Relaxed structures from a DFT study of gaseous SnH2(iPr); name: dihydrido(isopropyl)tin

They can include metastable forms and fragments. An ion may have rearranged or come apart. Learned potentials proposed many of the starting structures.

The neutral form of SnH2(iPr) (3 C, 9 H and 1 Sn atoms, doublet), relaxed in ωB97X-D3(BJ):
13
pbc="F F F"
Sn -0.245 -1.942 -0.616
H 1.446 -2.202 -0.838
H -0.987 -2.009 -2.171
C -0.054 1.066 -0.832
C -0.497 0.039 0.215
C 0.275 0.183 1.527
H -0.182 2.095 -0.449
H 1.012 0.945 -1.088
H -0.633 0.984 -1.766
H -1.575 0.162 0.409
H 1.354 0.007 1.378
H 0.163 1.201 1.94
H -0.075 -0.529 2.292

The cation of SnH2(iPr) (3 C, 9 H and 1 Sn atoms, charge +1, singlet), relaxed in ωB97X-D3(BJ):
13
pbc="F F F"
Sn -0.403 -1.348 -1.317
H 0.991 -1.759 -2.188
H -1.703 -2.413 -1.514
C 0.558 1.38 -0.385
C -0.411 0.276 0.043
C -0.068 -0.35 1.409
H 0.544 2.181 0.372
H 1.594 1.012 -0.455
H 0.283 1.833 -1.349
H -1.449 0.647 0.058
H 0.948 -0.778 1.428
H -0.094 0.442 2.175
H -0.789 -1.123 1.722

The anion of SnH2(iPr) (3 C, 9 H and 1 Sn atoms, charge -1, singlet), relaxed in ωB97X-D3(BJ):
13
pbc="F F F"
Sn 0.8 -1.3 -1.486
H 0.331 -2.869 -0.745
H -0.595 -1.295 -2.619
C -0.393 1.374 -0.411
C -0.247 -0.07 0.063
C 0.501 -0.139 1.393
H -0.893 2.026 0.338
H 0.597 1.822 -0.62
H -0.975 1.434 -1.347
H -1.253 -0.506 0.196
H 1.539 0.228 1.282
H 0.023 0.474 2.189
H 0.566 -1.177 1.766

The neutral form of SnH(iPr) (3 C, 8 H and 1 Sn atoms, singlet), relaxed in ωB97X-D3(BJ):
12
pbc="F F F"
Sn -1.713 -0.237 1.579
H -0.88 -1.801 1.616
C -0.467 -0.338 -1.209
C -0.338 0.513 0.054
C 1.094 0.505 0.589
H 0.191 0.029 -2.007
H -1.487 -0.339 -1.611
H -0.188 -1.378 -1.008
H -0.628 1.544 -0.178
H 1.41 -0.513 0.837
H 1.206 1.117 1.491
H 1.799 0.897 -0.154

The cation of SnH(iPr) (3 C, 8 H and 1 Sn atoms, charge +1, doublet), relaxed in ωB97X-D3(BJ):
12
pbc="F F F"
Sn 1.577 0.971 1.26
H 2.035 -0.653 1.691
C 0.501 -0.191 -1.25
C -0.173 0.612 -0.162
C -1.132 -0.126 0.742
H 1.217 0.394 -1.831
H -0.279 -0.524 -1.948
H 0.98 -1.098 -0.869
H -0.509 1.601 -0.47
H -1.98 -0.456 0.127
H -1.542 0.503 1.535
H -0.693 -1.032 1.172

The anion of SnH(iPr) (3 C, 8 H and 1 Sn atoms, charge -1, doublet), relaxed in ωB97X-D3(BJ):
12
pbc="F F F"
Sn 0.078 -0.778 -2.229
H -1.368 0.169 -2.744
C -1.13 0.124 0.539
C 0.169 0.275 -0.247
C 1.353 -0.231 0.57
H -1.091 0.63 1.52
H -1.345 -0.935 0.73
H -1.98 0.529 -0.018
H 0.321 1.339 -0.47
H 1.26 -1.308 0.757
H 1.433 0.264 1.553
H 2.3 -0.08 0.041
